Relaxed point defects in SnO5Ba3 (Amm2)

Each is one defect in a periodic cell, named by the atoms that it adds and removes. Nearby atoms may have rearranged, and its site needn't be the most stable one. Unless it was free, the lattice is the bulk crystal's, which may come from another functional.

One interstitial Sn atom (Ba24O40Sn9, charge +1, atomic moments summing to 0.6 μB), loosely relaxed in r2SCAN:
73
Lattice="0 11.6435 0 0 0 -11.6594 -9.3794 5.8217 -5.8297" pbc="T T T"
Ba -7.456 5.828 -14.594
O -7.337 8.744 -14.554
O -7.337 14.55 -14.585
Ba -7.469 11.655 -14.549
O -9.375 16.026 -13.107
Ba -4.698 5.3 -12.193
O -4.669 7.992 -12.035
O -4.707 14.301 -11.847
Ba -1.96 2.895 -11.661
O -7.322 5.766 -11.723
O -2.099 5.793 -11.696
Sn -0.024 5.826 -11.662
Ba -7.441 8.698 -11.698
Ba -2.008 8.684 -11.66
O -7.324 11.626 -11.673
O -2.092 11.643 -11.66
Sn -0.019 11.64 -11.668
Ba -4.709 11.773 -11.672
Ba -7.453 14.543 -11.662
O -0.011 1.466 -10.205
O -0.013 4.389 -10.192
O -9.329 7.29 -10.197
O -0.08 7.293 -10.194
O -0.018 10.204 -10.196
Sn -4.834 7.486 -10.014
O -4.67 5.466 -9.504
O -4.709 11.907 -8.884
O -2.084 2.928 -8.752
Ba -7.439 5.796 -8.786
Ba -2.01 5.831 -8.8
Ba -7.467 11.688 -8.756
Ba -1.929 11.716 -8.765
Sn -0.02 2.933 -8.741
Sn -9.366 8.757 -8.727
Sn -0.045 8.758 -8.725
Ba -4.709 14.532 -8.725
O -7.335 14.583 -8.74
O -7.303 8.889 -8.593
O -2.107 8.865 -8.617
Ba -4.624 9.58 -7.91
O -0.028 1.48 -7.273
O -0.034 4.38 -7.292
O -0.017 7.29 -7.278
O -7.326 5.815 -5.853
Ba -1.959 2.945 -5.828
O -2.091 5.829 -5.837
Sn -0.018 5.819 -5.839
Ba -7.468 8.727 -5.792
Ba -1.928 8.719 -5.764
Sn -0.013 11.645 -5.835
O -7.305 11.654 -5.825
O -2.113 11.651 -5.828
O -4.711 14.536 -5.826
Ba -7.467 14.586 -5.826
Ba -4.709 5.817 -5.71
O -4.709 8.608 -5.579
Ba -4.714 11.939 -5.543
O -0.017 4.372 -4.376
O -0.009 7.282 -4.37
O -0.026 10.21 -4.355
O -4.709 5.641 -3.178
Ba -4.709 8.763 -2.951
Ba -4.708 14.483 -2.996
O -2.078 2.902 -2.932
Ba -1.959 5.828 -2.936
O -2.082 8.733 -2.907
Sn -0.019 8.743 -2.9
O -4.711 11.654 -2.942
Ba -1.957 11.652 -2.887
O -0.019 1.459 -1.458
O -0.033 10.191 -1.451
O -0.064 4.385 -1.447
O -0.012 7.295 -1.441

O in place of one Ba atom (Ba23O41Sn8, charge +2, atomic moments summing to 1.7 μB), loosely relaxed in r2SCAN:
72
Lattice="0 11.6435 0 0 0 -11.6594 -9.3794 5.8217 -5.8297" pbc="T T T"
O -9.266 7.224 -16.081
O -9.277 16.076 -16.078
O -7.32 8.72 -14.597
Ba -7.472 11.646 -14.588
O -7.312 14.592 -14.608
Ba -7.518 5.833 -14.484
Ba -4.708 8.97 -14.549
Ba -4.707 14.308 -14.539
O -9.371 13.122 -13.134
O -4.702 8.707 -11.806
O -4.703 14.549 -11.807
Ba -2.013 2.989 -11.676
O -7.345 5.825 -11.686
Ba -4.703 5.829 -11.655
O -2.094 5.83 -11.726
Sn -0.034 5.826 -11.669
Ba -7.427 8.736 -11.678
Ba -2.011 8.664 -11.678
Sn -9.372 11.649 -11.672
O -7.329 11.644 -11.678
O -2.232 11.648 -11.69
Sn -0.268 11.649 -11.665
Ba -7.426 14.559 -11.676
Ba -4.774 11.653 -11.579
O -0.032 4.363 -10.213
O -0.024 7.291 -10.215
O -9.367 10.189 -10.183
O -9.368 13.109 -10.184
O -9.375 16.02 -10.19
O -4.695 5.75 -9.205
O -2.083 2.87 -8.798
Sn -0.019 2.912 -8.76
Ba -4.702 3.01 -8.782
Ba -7.357 5.832 -8.836
Ba -4.703 8.714 -8.786
Sn -0.012 8.742 -8.761
O -2.078 8.776 -8.799
O -4.7 11.54 -8.834
Ba -7.399 11.645 -8.751
Ba -2.034 5.836 -8.673
Sn -9.363 8.722 -8.737
O -7.295 8.706 -8.734
Ba -2.039 11.649 -8.684
Sn -9.357 14.574 -8.737
O -7.289 14.577 -8.733
O -0.036 1.464 -7.295
O -0.008 4.356 -7.305
O -9.375 10.18 -7.292
O -0.041 10.189 -7.295
O -9.374 13.119 -7.289
O -9.236 7.231 -7.229
O -9.222 16.069 -7.229
O -4.692 9.176 -5.894
Ba -4.699 11.644 -5.927
O -4.696 14.112 -5.918
Ba -1.993 2.994 -5.825
O -2.017 5.829 -5.828
Ba -1.987 8.661 -5.826
Ba -7.398 8.803 -5.821
O -7.344 11.642 -5.823
O -2.089 11.646 -5.813
Sn -0.041 11.648 -5.828
Ba -7.402 14.485 -5.825
O -6.144 5.889 -5.364
O -4.933 5.568 -4.899
O -0.002 1.456 -4.363
O -4.771 5.854 -3.536
Ba -1.902 5.829 -3.014
Ba -1.969 11.645 -2.992
O -2.062 2.876 -2.874
O -2.056 8.785 -2.869
O -4.706 11.641 -2.937

O in place of one Ba atom (Ba23O41Sn8, charge -2), loosely relaxed in r2SCAN:
72
Lattice="0 11.6435 0 0 0 -11.6594 -9.3794 5.8217 -5.8297" pbc="T T T"
O -9.366 10.185 -16.062
O -9.366 13.109 -16.062
Ba -7.374 5.828 -14.73
O -7.292 8.681 -14.658
O -7.285 14.6 -14.658
Sn -9.377 8.732 -14.611
Ba -7.387 11.643 -14.643
Sn -9.372 14.56 -14.61
O -4.687 5.811 -14.024
O -9.284 10.179 -13.163
O -9.285 13.116 -13.16
O -9.367 16.01 -13.153
O -4.687 8.769 -11.841
O -4.686 14.53 -11.849
Ba -1.995 2.947 -11.699
Sn -9.373 5.826 -11.692
O -7.314 5.828 -11.674
O -2.06 5.827 -11.67
Ba -7.385 8.705 -11.697
Ba -1.99 8.703 -11.697
Sn -9.308 11.646 -11.699
O -7.263 11.647 -11.697
Ba -4.689 11.627 -11.711
O -2.112 11.646 -11.694
Sn -0.067 11.647 -11.699
Ba -7.379 14.589 -11.697
Ba -4.687 5.837 -11.511
O -0.073 1.457 -10.223
O -9.303 10.192 -10.223
O -0.068 10.192 -10.223
O -9.303 13.1 -10.223
O -4.687 5.8 -8.988
O -4.686 11.607 -8.897
Sn -9.378 14.554 -8.781
O -2.079 2.953 -8.75
Ba -7.368 5.824 -8.684
Ba -2.008 5.824 -8.685
O -7.299 8.693 -8.744
O -2.074 8.695 -8.747
Ba -7.376 11.644 -8.749
Ba -1.999 11.641 -8.749
O -7.298 14.594 -8.747
Ba -4.689 2.987 -8.63
Ba -4.687 8.68 -8.622
O 0 1.466 -7.32
O -4.686 9.028 -6.008
O -4.685 14.253 -6.017
Ba -2.026 2.999 -5.867
O -7.432 5.828 -5.892
O -1.943 5.824 -5.89
Ba -7.354 8.654 -5.867
Ba -2.019 8.655 -5.868
O -7.321 11.645 -5.87
O -2.053 11.643 -5.867
Ba -7.349 14.64 -5.868
Ba -4.688 11.64 -5.808
O -0.007 1.463 -4.4
O -0.004 10.186 -4.402
O -4.695 5.746 -3.87
Ba -2.003 5.828 -3.073
Sn -0.001 2.917 -2.951
Ba -4.684 3.046 -3
O -2.088 2.96 -3.003
Ba -4.687 8.657 -3.01
O -2.083 8.685 -3.002
O -4.689 11.555 -2.97
Ba -1.99 11.642 -2.986
O -0.094 1.474 -1.499
O -0.008 4.367 -1.495
O -0.004 7.285 -1.493
O -0.091 10.179 -1.502
Sn -0.001 5.826 -0.033

O in place of one Ba atom (Ba23O41Sn8, charge -4), loosely relaxed in r2SCAN:
72
Lattice="0 11.6435 0 0 0 -11.6594 -9.3794 5.8217 -5.8297" pbc="T T T"
O -9.222 10.161 -16.071
O -9.215 13.139 -16.073
Ba -7.519 5.823 -14.711
O -7.288 8.626 -14.587
Sn -9.367 8.74 -14.625
Ba -7.29 11.648 -14.625
Sn -9.366 14.556 -14.621
O -7.289 14.667 -14.579
O -4.067 5.774 -13.729
O -9.304 10.187 -13.166
O -9.304 13.11 -13.161
O -7.334 5.823 -11.792
O -7.236 11.642 -11.785
Sn -0.195 11.65 -11.751
Ba -2.086 3.029 -11.72
Ba -2.058 8.635 -11.716
Ba -7.339 8.703 -11.744
Sn -9.266 11.647 -11.694
Ba -4.706 11.646 -11.722
Ba -7.321 14.595 -11.74
O -2.202 11.639 -11.635
O -1.958 5.832 -11.453
Ba -4.714 5.885 -11.446
O -4.716 8.725 -11.39
O -4.717 14.467 -11.361
O -0.105 1.462 -10.252
O -9.326 7.284 -10.254
O -9.327 16.009 -10.257
O -9.137 10.175 -10.236
O -0.103 10.193 -10.249
O -9.138 13.121 -10.24
O -4.657 5.751 -8.86
O -2.06 3.004 -8.798
O -2.061 8.642 -8.8
O -4.684 11.532 -8.835
Ba -2.051 11.653 -8.767
Ba -7.385 5.827 -8.717
Ba -1.99 5.826 -8.666
O -7.315 8.627 -8.65
Ba -7.308 11.651 -8.708
O -7.316 14.66 -8.652
Ba -4.684 3.035 -8.641
Ba -4.686 8.684 -8.638
O -0.105 1.483 -7.317
O -9.366 10.193 -7.313
O -0.115 10.176 -7.323
O -9.367 13.11 -7.308
O -7.617 5.829 -6.147
O -4.632 9.031 -5.963
O -4.632 14.239 -5.987
Ba -1.992 2.989 -5.879
Ba -7.31 8.522 -5.86
Ba -1.989 8.655 -5.875
O -7.264 11.646 -5.917
Sn -0.011 11.647 -5.873
Ba -7.308 14.773 -5.862
O -1.899 5.82 -5.79
Sn -9.303 11.649 -5.825
O -2.064 11.647 -5.821
Ba -4.691 11.639 -5.701
O -5.48 5.819 -4.412
Ba -4.69 3.664 -3.403
Ba -4.681 7.953 -3.39
O -2.06 3.029 -3.123
O -2.062 8.621 -3.119
Sn -0.002 2.908 -2.957
Ba -1.802 5.825 -2.982
Sn -0.001 8.742 -2.96
Ba -2.104 11.649 -3.018
O -4.694 11.643 -2.918
O -0.305 1.495 -1.525
O -0.293 10.163 -1.532

O in place of one Ba atom (Ba23O41Sn8, charge +1, atomic moments summing to 0.9 μB), loosely relaxed in r2SCAN:
72
Lattice="0 11.6435 0 0 0 -11.6594 -9.3794 5.8217 -5.8297" pbc="T T T"
O -9.29 7.23 -16.073
O -9.312 16.078 -16.068
O -7.317 8.725 -14.604
Ba -7.451 11.654 -14.603
O -7.318 14.589 -14.601
Ba -7.506 5.833 -14.491
O -9.369 10.186 -13.137
O -9.364 13.125 -13.133
O -4.704 8.666 -11.9
O -4.704 14.54 -11.799
Ba -2.016 2.994 -11.682
O -7.339 5.829 -11.672
Ba -4.7 5.838 -11.685
O -2.085 5.832 -11.733
Ba -7.41 8.74 -11.678
Ba -2.025 8.67 -11.682
Sn -9.361 11.654 -11.673
O -7.32 11.651 -11.676
O -2.224 11.658 -11.704
Sn -0.257 11.654 -11.663
Ba -7.418 14.567 -11.677
Ba -4.762 11.671 -11.632
O -0.034 4.369 -10.214
O -9.378 7.282 -10.186
O -0.025 7.297 -10.215
O -9.363 10.195 -10.182
O -9.357 13.114 -10.182
O -9.371 16.027 -10.183
O -4.687 5.728 -9.221
O -4.697 11.53 -8.866
O -2.077 2.878 -8.791
Sn -0.012 2.919 -8.759
Ba -4.692 3.032 -8.752
Ba -7.344 5.835 -8.82
Sn -0.013 8.744 -8.76
O -2.076 8.769 -8.792
Ba -2.032 5.838 -8.679
Sn -9.355 8.73 -8.736
O -7.288 8.71 -8.738
Ba -4.692 8.727 -8.681
Ba -7.395 11.652 -8.742
Ba -2.042 11.653 -8.682
Sn -9.353 14.578 -8.733
O -7.284 14.586 -8.731
O -0.035 1.479 -7.284
O -9.368 10.186 -7.295
O -0.045 10.191 -7.29
O -9.373 13.13 -7.286
O -9.221 7.238 -7.224
O -9.223 16.077 -7.23
O -4.683 9.118 -5.95
Ba -4.698 11.649 -5.916
O -4.688 14.189 -5.862
Ba -2.005 3.005 -5.83
O -1.999 5.834 -5.831
Ba -2.015 8.664 -5.828
Ba -7.35 8.769 -5.811
O -7.336 11.646 -5.824
O -2.079 11.656 -5.815
Sn -0.032 11.653 -5.824
Ba -7.355 14.561 -5.81
O -6.329 5.766 -5.293
O -5.017 5.453 -4.862
O -4.808 5.734 -3.422
Ba -1.928 5.833 -3.033
Ba -4.703 8.911 -2.971
O -4.705 11.631 -2.953
Ba -1.99 11.653 -2.993
Ba -4.704 14.403 -2.981
O -2.053 2.881 -2.87
O -2.051 8.787 -2.874
Sn -0.017 5.833 -0.013

O in place of one Ba atom (Ba23O41Sn8, charge -1, atomic moments summing to 0.9 μB), relaxed in r2SCAN:
72
Lattice="0 11.6435 0 0 0 -11.6594 -9.3794 5.8217 -5.8297" pbc="T T T"
O -9.37 10.192 -16.072
O -9.368 13.122 -16.075
Ba -7.351 5.826 -14.741
O -7.288 8.693 -14.66
Ba -7.393 11.649 -14.653
O -7.286 14.597 -14.658
Sn -9.375 8.739 -14.617
Sn -9.372 14.568 -14.615
O -4.687 5.715 -14.077
O -9.374 7.297 -13.157
O -9.294 10.189 -13.171
O -9.287 13.125 -13.166
O -9.372 16.022 -13.165
Ba -1.988 2.96 -11.702
Sn -9.372 5.835 -11.702
O -7.313 5.834 -11.682
O -2.061 5.836 -11.685
Ba -7.395 8.716 -11.704
O -4.683 8.711 -11.659
Ba -1.973 8.715 -11.704
O -7.265 11.647 -11.697
Ba -4.69 11.649 -11.67
O -2.113 11.646 -11.698
Sn -9.309 11.657 -11.708
Ba -7.385 14.601 -11.702
Ba -4.688 5.885 -11.56
O -4.685 14.443 -11.637
O -0.066 1.473 -10.239
O -9.319 10.195 -10.236
O -0.058 10.197 -10.235
O -9.315 13.116 -10.239
O -4.686 5.676 -9.039
Ba -4.686 3.017 -8.794
Ba -4.688 8.757 -8.772
O -4.689 11.484 -8.814
Ba -7.399 11.652 -8.759
Ba -1.979 11.652 -8.757
O -2.079 2.948 -8.745
Ba -7.367 5.83 -8.691
Ba -2.008 5.829 -8.691
O -7.298 8.698 -8.749
O -2.077 8.7 -8.747
O -7.297 14.588 -8.746
O -9.378 10.2 -7.335
Ba -1.984 3.005 -5.871
O -7.428 5.839 -5.902
O -1.949 5.834 -5.903
Ba -7.403 8.665 -5.871
Ba -1.972 8.666 -5.873
Ba -4.685 11.631 -5.892
O -7.316 11.656 -5.877
O -2.057 11.653 -5.877
Ba -7.395 14.651 -5.87
O -4.688 9.125 -5.842
O -4.689 14.141 -5.842
O -0.008 1.478 -4.415
O -0.005 10.191 -4.413
O -4.686 5.679 -3.888
Ba -2.023 5.827 -3.082
Ba -4.688 2.94 -2.97
Sn -0.002 2.924 -2.955
O -2.088 2.957 -2.997
Ba -4.69 8.747 -2.973
O -2.088 8.697 -2.999
Sn 0 8.739 -2.957
Ba -1.98 11.649 -2.996
O -4.685 11.545 -2.926
O -0.091 1.483 -1.506
O -0.001 7.296 -1.499
O -0.078 10.19 -1.513
Sn -0.002 5.835 -0.043
Sn -0.068 11.658 -0.05

O in place of one Ba atom (Ba23O41Sn8, charge -3, atomic moments summing to 0.9 μB), relaxed in r2SCAN:
72
Lattice="0 11.6435 0 0 0 -11.6594 -9.3794 5.8217 -5.8297" pbc="T T T"
O -9.335 10.177 -16.078
O -9.33 13.128 -16.08
Ba -7.308 5.822 -14.728
O -7.277 8.675 -14.652
Ba -7.317 11.645 -14.65
O -7.272 14.618 -14.651
Sn -9.355 8.735 -14.62
Sn -9.349 14.566 -14.616
O -4.578 5.772 -13.886
O -9.268 10.187 -13.176
O -9.257 13.118 -13.169
Ba -2.053 2.97 -11.692
Sn -9.37 5.829 -11.696
O -7.318 5.829 -11.669
Ba -7.354 8.71 -11.703
Ba -2.02 8.702 -11.692
Sn -9.282 11.65 -11.706
O -7.244 11.638 -11.711
Ba -4.689 11.645 -11.68
O -2.136 11.638 -11.673
Sn -0.103 11.654 -11.713
Ba -7.326 14.602 -11.702
O -2.044 5.832 -11.607
Ba -4.687 5.923 -11.463
O -4.69 8.718 -11.417
O -4.692 14.403 -11.395
O -0.077 1.469 -10.24
O -9.264 10.182 -10.242
O -0.068 10.193 -10.237
O -9.259 13.116 -10.244
O -4.683 5.712 -8.891
O -4.683 11.499 -8.801
Ba -1.995 11.649 -8.758
O -2.055 2.963 -8.745
Ba -7.379 5.823 -8.673
Ba -1.997 5.825 -8.67
O -7.32 8.675 -8.71
O -2.052 8.681 -8.746
Ba -7.37 11.647 -8.749
O -7.319 14.604 -8.71
Ba -4.685 3.039 -8.645
Ba -4.686 8.713 -8.634
O 0.001 1.474 -7.321
O -0.003 10.192 -7.329
O -7.485 5.835 -5.963
Ba -1.993 3.001 -5.895
O -1.91 5.829 -5.888
Ba -7.367 8.633 -5.888
Ba -1.985 8.655 -5.892
O -4.674 9.033 -5.9
Sn -9.374 11.65 -5.86
O -7.319 11.65 -5.907
O -2.051 11.651 -5.881
O -4.675 14.233 -5.914
Ba -7.361 14.669 -5.892
Ba -4.689 11.633 -5.806
O -0.004 1.472 -4.414
O -4.934 5.822 -4.364
O -0.002 10.184 -4.416
Ba -4.683 3.307 -3.311
Ba -4.685 8.337 -3.307
Ba -2.039 5.822 -3.054
Sn -0.019 2.919 -2.958
O -2.094 2.98 -3.04
O -2.092 8.669 -3.039
Sn -0.016 8.734 -2.962
O -4.685 11.608 -2.965
Ba -2.056 11.644 -3.001
O -0.164 1.486 -1.507
O -0.03 4.384 -1.512
O -0.033 7.28 -1.505
O -0.148 10.178 -1.515

O in place of one Sn atom (Ba24O41Sn7, charge -2, atomic moments summing to 1.8 μB), loosely relaxed in r2SCAN:
72
Lattice="0 11.6435 0 0 0 -11.6594 -9.3794 5.8217 -5.8297" pbc="T T T"
Ba -7.517 5.821 -14.819
Ba -4.693 8.713 -14.559
O -7.292 8.753 -14.567
Ba -7.387 11.642 -14.633
O -7.291 14.532 -14.563
O -9.313 10.191 -13.113
O -9.318 13.095 -13.114
Ba -1.889 2.908 -11.666
Sn -9.347 5.822 -11.67
O -7.284 5.823 -11.675
O -2.062 5.826 -11.671
Ba -7.381 8.675 -11.67
Ba -1.891 8.735 -11.664
O -4.658 8.824 -11.746
Sn -9.325 11.643 -11.67
O -7.274 11.646 -11.669
O -2.229 11.641 -11.677
O -0.891 11.639 -11.69
O -4.659 14.531 -11.745
Ba -7.383 14.608 -11.669
Ba -4.695 5.796 -11.646
Ba -4.817 11.64 -11.621
O -0.007 4.396 -10.195
O -0.003 7.246 -10.195
O -9.319 10.202 -10.216
O -9.323 13.085 -10.217
O -0.089 1.537 -10.122
O -0.085 10.106 -10.124
O -4.674 5.815 -8.877
O -4.654 11.641 -8.877
Ba -1.981 5.823 -8.752
O -7.296 8.755 -8.783
Ba -1.891 11.644 -8.758
O -7.294 14.531 -8.782
Sn -0.006 2.938 -8.724
Ba -4.699 2.957 -8.67
O -2.105 2.998 -8.665
O -2.105 8.646 -8.665
Ba -4.699 8.69 -8.685
Sn -0.007 8.705 -8.725
Ba -7.376 11.645 -8.686
Ba -7.506 5.825 -8.505
O -0.005 1.47 -7.266
O -0.004 10.173 -7.265
O -6.952 5.811 -5.859
O -1.976 5.816 -5.852
O -4.668 8.765 -5.903
O -4.664 14.486 -5.898
Ba -1.972 2.907 -5.835
Ba -7.512 8.488 -5.841
Ba -1.972 8.739 -5.835
Sn -9.347 11.644 -5.838
O -7.285 11.638 -5.835
Ba -4.7 11.646 -5.798
O -2.062 11.641 -5.838
Ba -7.508 14.797 -5.837
Ba -4.548 5.854 -5.748
O -0.003 1.465 -4.407
O 0.001 10.178 -4.406
Sn -0.009 2.94 -2.953
O -2.105 3 -3.013
O -2.103 8.65 -3.012
Sn -0.008 8.702 -2.953
O -4.663 11.655 -2.953
Ba -4.693 2.924 -2.919
O -4.666 5.835 -2.935
Ba -1.964 5.823 -2.908
Ba -1.891 11.644 -2.926
O -0.083 1.54 -1.55
O -0.005 4.39 -1.475
O -0.001 7.252 -1.475
O -0.075 10.101 -1.55

O in place of one Sn atom (Ba24O41Sn7, charge -4), loosely relaxed in r2SCAN:
72
Lattice="0 11.6435 0 0 0 -11.6594 -9.3794 5.8217 -5.8297" pbc="T T T"
O -9.378 13.074 -16.028
Ba -7.482 5.827 -14.863
Ba -7.408 11.641 -14.69
Sn -9.349 8.753 -14.562
O -7.243 8.794 -14.572
Sn -9.348 14.528 -14.556
O -7.244 14.492 -14.553
Ba -4.652 8.657 -14.506
O -9.298 7.305 -13.071
O -9.306 10.197 -13.124
O -9.294 13.086 -13.11
O -9.31 15.983 -13.069
O -2.426 11.575 -12.279
Ba -4.906 11.884 -12.037
O -4.682 2.914 -11.846
O -4.686 8.596 -11.782
Ba -1.849 2.591 -11.669
Sn -9.277 5.826 -11.655
O -7.225 5.805 -11.662
O -2.06 5.813 -11.677
Ba -7.346 8.703 -11.662
Ba -1.858 9.019 -11.66
Sn -9.335 11.636 -11.661
Ba -7.366 14.619 -11.666
Ba -4.641 5.823 -11.579
O -7.321 11.592 -11.595
O -2.796 11.548 -10.865
O -0.011 4.378 -10.204
O -9.294 7.301 -10.246
O -9.364 10.194 -10.203
O -9.347 13.096 -10.223
O -9.304 15.993 -10.242
O -0.015 1.511 -10.102
O -0.016 10.122 -10.096
O -4.623 5.819 -8.805
Ba -1.95 5.819 -8.79
Sn -9.34 8.756 -8.769
O -7.229 8.807 -8.805
Ba -4.632 8.91 -8.805
Sn -9.339 14.526 -8.774
O -7.232 14.482 -8.82
Ba -7.371 11.645 -8.687
O -2.07 2.974 -8.63
O -2.065 8.65 -8.618
Ba -1.821 11.65 -8.629
Ba -4.653 14.445 -8.636
Ba -7.459 5.822 -8.498
O -4.725 11.676 -8.449
O -9.346 7.348 -7.393
O -9.346 15.927 -7.396
O -9.366 10.199 -7.297
O -9.353 13.067 -7.31
O -4.63 8.734 -5.954
Ba -4.526 5.979 -5.937
O -4.611 14.496 -5.899
Ba -1.919 2.901 -5.83
O -6.896 5.772 -5.823
O -1.976 5.8 -5.85
Ba -7.494 8.508 -5.843
Ba -1.921 8.752 -5.832
O -7.307 11.615 -5.81
Ba -4.697 11.626 -5.775
O -1.995 11.64 -5.803
Ba -7.494 14.804 -5.839
O -2.071 2.95 -3.016
Ba -4.667 3.068 -3.03
O -4.61 5.86 -2.998
O -2.067 8.678 -3.028
Ba -1.819 11.645 -2.97
O -4.717 11.659 -3.036
Ba -1.932 5.824 -2.877
Sn 0 5.818 -0.01

O in place of one Sn atom (Ba24O41Sn7, charge -1, atomic moments summing to 0.9 μB), loosely relaxed in r2SCAN:
72
Lattice="0 11.6435 0 0 0 -11.6594 -9.3794 5.8217 -5.8297" pbc="T T T"
O -9.366 10.238 -15.997
O -9.366 13.076 -16.028
O -9.371 7.36 -15.938
Ba -7.516 5.82 -14.709
Ba -7.382 11.646 -14.597
Sn -9.372 14.539 -14.559
Ba -4.694 2.937 -14.534
Ba -4.689 8.703 -14.525
Sn -9.366 8.755 -14.542
O -7.266 8.796 -14.485
O -7.275 14.495 -14.513
O -9.373 7.299 -13.059
O -9.375 10.19 -13.087
O -9.37 16.003 -13.089
O -2.207 11.849 -11.84
O -4.671 2.946 -11.72
Sn -9.363 5.816 -11.657
O -2.073 5.833 -11.651
Ba -7.395 8.697 -11.653
O -4.659 8.839 -11.712
Ba -1.836 8.822 -11.656
Sn -9.365 11.637 -11.658
O -7.301 11.637 -11.653
Ba -7.39 14.581 -11.664
Ba -1.908 2.932 -11.587
O -7.292 5.832 -11.635
Ba -4.697 5.811 -11.604
Ba -4.791 11.637 -11.597
O -9.361 10.184 -10.198
O -0.008 10.121 -10.132
O -4.67 11.609 -8.901
Ba -1.831 11.655 -8.863
O -4.701 5.808 -8.823
Ba -1.968 5.834 -8.763
Sn -9.367 14.516 -8.775
O -7.277 14.466 -8.82
Ba -4.69 2.921 -8.703
O -2.092 2.977 -8.685
O -7.355 8.675 -8.685
Ba -4.694 8.726 -8.709
O -2.1 8.679 -8.699
Ba -7.403 11.63 -8.71
Ba -7.489 5.795 -8.629
O -0.002 7.268 -7.271
O -9.249 15.859 -7.311
O -4.675 2.931 -5.913
O -4.68 8.714 -5.913
Ba -1.972 8.748 -5.852
O -7.295 11.625 -5.856
Ba -1.981 2.886 -5.846
O -6.978 5.813 -5.83
Ba -4.549 5.82 -5.804
O -2.059 5.813 -5.817
Ba -7.473 8.636 -5.76
Sn -9.367 11.642 -5.826
Ba -4.705 11.636 -5.84
O -2.072 11.641 -5.843
Ba -7.471 14.646 -5.796
O -0.008 7.246 -4.379
O 0.001 10.169 -4.394
O -0.02 1.424 -4.334
O -4.687 11.622 -3.08
O -4.683 5.819 -3.013
Ba -2.017 11.595 -3.029
O -2.098 2.917 -2.938
Sn -0.044 2.918 -2.925
Ba -1.982 5.826 -2.884
O -2.079 8.711 -2.945
O -0.005 7.225 -1.481
O -0.001 1.55 -1.354
O -0.025 4.351 -1.446
O -0.894 11.761 -0.709

O in place of one Sn atom (Ba24O41Sn7, charge -3, atomic moments summing to 0.9 μB), loosely relaxed in r2SCAN:
72
Lattice="0 11.6435 0 0 0 -11.6594 -9.3794 5.8217 -5.8297" pbc="T T T"
O -9.375 10.203 -16.036
O -9.366 13.077 -16.032
O -9.319 7.323 -15.941
O -9.312 15.96 -15.941
Ba -7.463 5.83 -14.726
Ba -7.415 11.639 -14.661
Sn -9.341 8.749 -14.569
Sn -9.338 14.538 -14.566
Ba -4.645 8.681 -14.526
O -7.239 8.817 -14.538
O -7.236 14.469 -14.528
O -9.293 7.305 -13.07
O -9.364 10.204 -13.122
O -9.34 13.091 -13.109
O -9.304 15.991 -13.073
O -2.41 11.587 -12.266
Ba -4.921 11.847 -12.044
O -4.68 8.595 -11.778
O -4.68 14.539 -11.827
Ba -1.818 2.574 -11.663
Sn -9.292 5.827 -11.654
O -7.231 5.807 -11.666
O -2.062 5.819 -11.675
Ba -7.351 8.728 -11.664
Ba -1.833 9.041 -11.657
Sn -9.378 11.643 -11.661
Ba -7.374 14.594 -11.665
Ba -4.632 5.83 -11.576
O -7.355 11.603 -11.609
O -2.795 11.555 -10.875
O -9.292 7.302 -10.247
O -9.301 15.998 -10.241
O -4.649 5.766 -8.769
Ba -1.965 5.822 -8.808
Sn -9.334 8.751 -8.764
O -7.228 8.829 -8.83
Ba -4.628 8.923 -8.798
Sn -9.331 14.538 -8.764
O -7.229 14.463 -8.837
O -2.055 2.947 -8.656
Ba -7.374 11.646 -8.716
Ba -4.642 14.452 -8.693
Ba -7.443 5.825 -8.627
O -2.051 8.684 -8.649
Ba -1.809 11.653 -8.642
O -4.723 11.655 -8.439
O -9.277 7.342 -7.38
O -9.27 15.943 -7.378
O -9.356 10.205 -7.298
O -9.347 13.074 -7.303
O -4.65 2.913 -5.895
Ba -4.547 5.892 -5.929
O -4.652 8.674 -5.941
Ba -1.94 2.89 -5.829
O -6.969 5.808 -5.843
O -2.057 5.83 -5.842
Ba -7.469 8.618 -5.845
Ba -1.946 8.763 -5.831
O -7.305 11.635 -5.812
Ba -4.682 11.642 -5.78
O -2.003 11.649 -5.804
Ba -7.479 14.672 -5.84
O -0.029 4.377 -4.377
O -0.002 7.277 -4.39
O -4.715 11.622 -3.054
O -2.059 2.929 -2.989
Ba -4.654 3.05 -2.987
O -4.649 5.821 -3.046
O -2.051 8.706 -2.995
Ba -1.808 11.646 -2.95
Ba -1.953 5.829 -2.866
Sn -0.008 5.818 -0.01
